Relaxed structures: I-42d SiO2(001) on Fm-3m TmN(100)

1 cell of SiO2(001) on 2 of TmN(100), with [100] along [001]; the film is strained by −2.2% and −2.2% in the plane and +1.1% along its normal. The learned potential PET-MAD placed the film on the substrate, for up to three pairs of terminations. DFT then relaxed up to 6 Å on each side of the interface, with the rest of the substrate held and the rest of the film rigid, and the same atoms of each slab alone.

The interface (20 N, 20 O, 10 Si and 20 Tm atoms), relaxed in r2SCAN+rVV10:
70
Lattice="3.3775 3.3775 0 -3.3775 3.3775 0 0 0 56" pbc="T T F"
Tm -1.689 5.064 7.508
Tm 1.689 5.064 7.508
N -0.003 3.375 7.56
N 3.374 3.375 7.56
N 1.686 1.689 9.91
Tm -3.376 3.377 9.929
Tm 0.001 3.377 9.929
N 1.686 5.067 9.91
N 0 0 12.42
Tm -1.689 1.689 12.42
Tm 1.689 1.689 12.42
N 0 3.378 12.42
Tm 0 0 14.808
N -1.689 1.689 14.808
N 1.689 1.689 14.808
Tm 0 3.378 14.808
N 0 0 17.197
Tm -1.689 1.689 17.197
Tm 1.689 1.689 17.197
N 0 3.378 17.197
Tm 0 0 19.585
N -1.689 1.689 19.585
N 1.689 1.689 19.585
Tm 0 3.378 19.585
N 0 0 21.973
Tm -1.689 1.689 21.973
Tm 1.689 1.689 21.973
N 0 3.378 21.973
Tm 0 0 24.361
N -1.689 1.689 24.361
N 1.689 1.689 24.361
Tm 0 3.378 24.361
Tm 1.677 1.686 26.71
N -3.36 3.39 26.728
Tm -1.687 1.688 26.775
N 0 3.375 26.793
N 1.672 5.042 28.982
Tm -0.011 3.394 29.154
Tm -0.014 6.715 29.221
N 1.722 1.736 29.382
Si 1.348 1.596 31.111
O -2.898 3.671 31.242
O 0.424 2.943 31.427
O -0.812 5.029 32.176
Si 0.089 3.84 32.763
O 1.506 4.236 33.4
O -0.767 3.13 33.918
Si -1.359 1.806 34.593
O -0.177 1.169 35.478
O 0.754 5.487 35.55
Si -3.111 3.352 36.453
O 2.397 2.911 37.375
O -1.862 3.793 37.375
Si -1.421 5.041 38.297
O 0.709 2.104 39.22
O -0.174 4.6 39.22
Si 0.267 3.352 40.142
O -0.981 2.911 41.063
O 1.515 3.793 41.063
Si -1.421 1.663 41.986
O -0.202 1.228 42.94
O 0.713 5.508 42.904
Si -2.98 3.41 43.834
O -1.633 3.944 44.532
O 2.742 2.96 44.992
Si -1.11 4.961 45.674
O 0.097 4.202 46.436
O 1.109 1.867 46.756
Si -0.025 2.843 47.304
O -1.116 2.471 48.279

The strained slab of I-42d SiO2(001) alone (20 O and 10 Si atoms), relaxed in r2SCAN+rVV10:
30
Lattice="3.3775 3.3775 0 -3.3775 3.3775 0 0 0 32" pbc="T T F"
O -2.306 3.555 7.088
Si -1.909 4.72 7.962
O 0.509 2.513 8.458
O -0.538 4.878 8.806
Si 0.213 3.655 9.548
O 1.583 4.107 10.264
O -0.82 3.127 10.678
Si -1.347 1.789 11.396
O -0.149 1.206 12.299
O 0.752 5.493 12.328
Si -3.091 3.357 13.246
O 2.417 2.916 14.168
O -1.842 3.798 14.168
Si -1.401 5.046 15.09
O 0.729 2.11 16.013
O -0.154 4.605 16.013
Si 0.287 3.357 16.935
O -0.961 2.916 17.857
O 1.535 3.798 17.856
Si -1.401 1.669 18.779
O -0.182 1.233 19.733
O 0.733 5.513 19.697
Si -2.96 3.415 20.627
O -1.613 3.949 21.326
O 2.762 2.965 21.785
Si -1.09 4.966 22.467
O 0.117 4.207 23.23
O 1.129 1.872 23.549
Si -0.005 2.848 24.097
O -1.096 2.476 25.073
